Relaxed structures: NaLi2YAs2

In NaLi2YAs2, every As atom was replaced by P or Sb. Each began in the structure of NaLi2YAs2, and the atoms and the lattice relaxed within its symmetry.

NaLi2YAs2 (P-3m1), relaxed in PBEsol (Quantum ESPRESSO):
{"group": "P-3m1", "cell": {"a": 4.277, "c": 7.041}, "sites": [["As", "2d", "1/3", "2/3", 0.7355], ["Li", "2d", "1/3", "2/3", 0.1787], ["Na", "1a", 0, 0, 0], ["Y", "1b", 0, 0, 0.5]]}

NaLi2YAs2 (P-3m1), relaxed in LDA (VASP):
{"group": "P-3m1", "cell": {"a": 4.234, "c": 6.91}, "sites": [["As", "2d", "1/3", "2/3", 0.7382], ["Li", "2d", "1/3", "2/3", 0.1718], ["Na", "1a", 0, 0, 0], ["Y", "1b", 0, 0, 0.5]]}

NaLi2YAs2 (P-3m1), relaxed in SCAN (VASP):
{"group": "P-3m1", "cell": {"a": 4.291, "c": 7.098}, "sites": [["As", "2d", "1/3", "2/3", 0.7383], ["Li", "2d", "1/3", "2/3", 0.1758], ["Na", "1a", 0, 0, 0], ["Y", "1b", 0, 0, 0.5]]}

NaLi2YAs2 (P-3m1), relaxed in HSE06 (VASP):
{"group": "P-3m1", "cell": {"a": 4.287, "c": 7.17}, "sites": [["As", "2d", "1/3", "2/3", 0.7347], ["Li", "2d", "1/3", "2/3", 0.1862], ["Na", "1a", 0, 0, 0], ["Y", "1b", 0, 0, 0.5]]}

NaLi2YAs2 (P-3m1), relaxed in r2SCAN0 (VASP):
{"group": "P-3m1", "cell": {"a": 4.278, "c": 7.076}, "sites": [["As", "2d", "1/3", "2/3", 0.7392], ["Li", "2d", "1/3", "2/3", 0.1718], ["Na", "1a", 0, 0, 0], ["Y", "1b", 0, 0, 0.5]]}

NaLi2YAs2 (P-3m1), relaxed in vdW-DF-C09 (SIESTA):
{"group": "P-3m1", "cell": {"a": 4.301, "c": 7.002}, "sites": [["As", "2d", "1/3", "2/3", 0.737], ["Li", "2d", "1/3", "2/3", 0.1707], ["Na", "1a", 0, 0, 0], ["Y", "1b", 0, 0, 0.5]]}

NaLi2YP2 (P-3m1), relaxed in PBEsol (Quantum ESPRESSO):
{"group": "P-3m1", "cell": {"a": 4.152, "c": 6.921}, "sites": [["Li", "2d", "1/3", "2/3", 0.1818], ["Na", "1a", 0, 0, 0], ["P", "2d", "1/3", "2/3", 0.7347], ["Y", "1b", 0, 0, 0.5]]}

NaLi2YP2 (P-3m1), relaxed in LDA (VASP):
{"group": "P-3m1", "cell": {"a": 4.118, "c": 6.79}, "sites": [["Li", "2d", "1/3", "2/3", 0.1757], ["Na", "1a", 0, 0, 0], ["P", "2d", "1/3", "2/3", 0.7377], ["Y", "1b", 0, 0, 0.5]]}

NaLi2YP2 (P-3m1), relaxed in SCAN (VASP):
{"group": "P-3m1", "cell": {"a": 4.18, "c": 6.931}, "sites": [["Li", "2d", "1/3", "2/3", 0.1761], ["Na", "1a", 0, 0, 0], ["P", "2d", "1/3", "2/3", 0.739], ["Y", "1b", 0, 0, 0.5]]}

NaLi2YP2 (P-3m1), relaxed in HSE06 (VASP):
{"group": "P-3m1", "cell": {"a": 4.168, "c": 6.967}, "sites": [["Li", "2d", "1/3", "2/3", 0.1776], ["Na", "1a", 0, 0, 0], ["P", "2d", "1/3", "2/3", 0.7368], ["Y", "1b", 0, 0, 0.5]]}

NaLi2YP2 (P-3m1), relaxed in r2SCAN0 (VASP):
{"group": "P-3m1", "cell": {"a": 4.17, "c": 6.942}, "sites": [["Li", "2d", "1/3", "2/3", 0.1757], ["Na", "1a", 0, 0, 0], ["P", "2d", "1/3", "2/3", 0.7384], ["Y", "1b", 0, 0, 0.5]]}

NaLi2YP2 (P-3m1), relaxed in vdW-DF-C09 (SIESTA):
{"group": "P-3m1", "cell": {"a": 4.183, "c": 6.893}, "sites": [["Li", "2d", "1/3", "2/3", 0.1755], ["Na", "1a", 0, 0, 0], ["P", "2d", "1/3", "2/3", 0.7357], ["Y", "1b", 0, 0, 0.5]]}

NaLi2YSb2 (P-3m1), relaxed in PBEsol (Quantum ESPRESSO):
{"group": "P-3m1", "cell": {"a": 4.586, "c": 7.281}, "sites": [["Li", "2d", "1/3", "2/3", 0.1696], ["Na", "1a", 0, 0, 0], ["Sb", "2d", "1/3", "2/3", 0.7374], ["Y", "1b", 0, 0, 0.5]]}

NaLi2YSb2 (P-3m1), relaxed in SCAN (VASP):
{"group": "P-3m1", "cell": {"a": 4.614, "c": 7.391}, "sites": [["Li", "2d", "1/3", "2/3", 0.1658], ["Na", "1a", 0, 0, 0], ["Sb", "2d", "1/3", "2/3", 0.7395], ["Y", "1b", 0, 0, 0.5]]}

NaLi2YSb2 (P-3m1), relaxed in HSE06 (VASP):
{"group": "P-3m1", "cell": {"a": 4.608, "c": 7.383}, "sites": [["Li", "2d", "1/3", "2/3", 0.1656], ["Na", "1a", 0, 0, 0], ["Sb", "2d", "1/3", "2/3", 0.7388], ["Y", "1b", 0, 0, 0.5]]}

NaLi2YSb2 (P-3m1), relaxed in vdW-DF-C09 (SIESTA):
{"group": "P-3m1", "cell": {"a": 4.61, "c": 7.278}, "sites": [["Li", "2d", "1/3", "2/3", 0.166], ["Na", "1a", 0, 0, 0], ["Sb", "2d", "1/3", "2/3", 0.7375], ["Y", "1b", 0, 0, 0.5]]}

NaLi2YP2 (P-3m1), held on the lattice of NaLi2YAs2, relaxed in r2SCAN (VASP):
{"group": "P-3m1", "cell": {"a": 4.297, "c": 7.097}, "sites": [["Li", "2d", "1/3", "2/3", 0.1942], ["Na", "1a", 0, 0, 0], ["P", "2d", "1/3", "2/3", 0.7316], ["Y", "1b", 0, 0, 0.5]]}

NaLi2YP2 (P-3m1), held on the lattice of NaLi2YAs2, relaxed in PBEsol (Quantum ESPRESSO):
{"group": "P-3m1", "cell": {"a": 4.279, "c": 7.038}, "sites": [["Li", "2d", "1/3", "2/3", 0.1961], ["Na", "1a", 0, 0, 0], ["P", "2d", "1/3", "2/3", 0.728], ["Y", "1b", 0, 0, 0.5]]}

NaLi2YP2 (P-3m1), held on the lattice of NaLi2YAs2, relaxed in SCAN (VASP):
{"group": "P-3m1", "cell": {"a": 4.291, "c": 7.097}, "sites": [["Li", "2d", "1/3", "2/3", 0.1905], ["Na", "1a", 0, 0, 0], ["P", "2d", "1/3", "2/3", 0.7321], ["Y", "1b", 0, 0, 0.5]]}

NaLi2YP2 (P-3m1), held on the lattice of NaLi2YAs2, relaxed in HSE06 (VASP):
{"group": "P-3m1", "cell": {"a": 4.289, "c": 7.096}, "sites": [["Li", "2d", "1/3", "2/3", 0.1942], ["Na", "1a", 0, 0, 0], ["P", "2d", "1/3", "2/3", 0.7302], ["Y", "1b", 0, 0, 0.5]]}

NaLi2YP2 (P-3m1), held on the lattice of NaLi2YAs2, relaxed in vdW-DF-C09 (SIESTA):
{"group": "P-3m1", "cell": {"a": 4.303, "c": 6.996}, "sites": [["Li", "2d", "1/3", "2/3", 0.182], ["Na", "1a", 0, 0, 0], ["P", "2d", "1/3", "2/3", 0.7315], ["Y", "1b", 0, 0, 0.5]]}
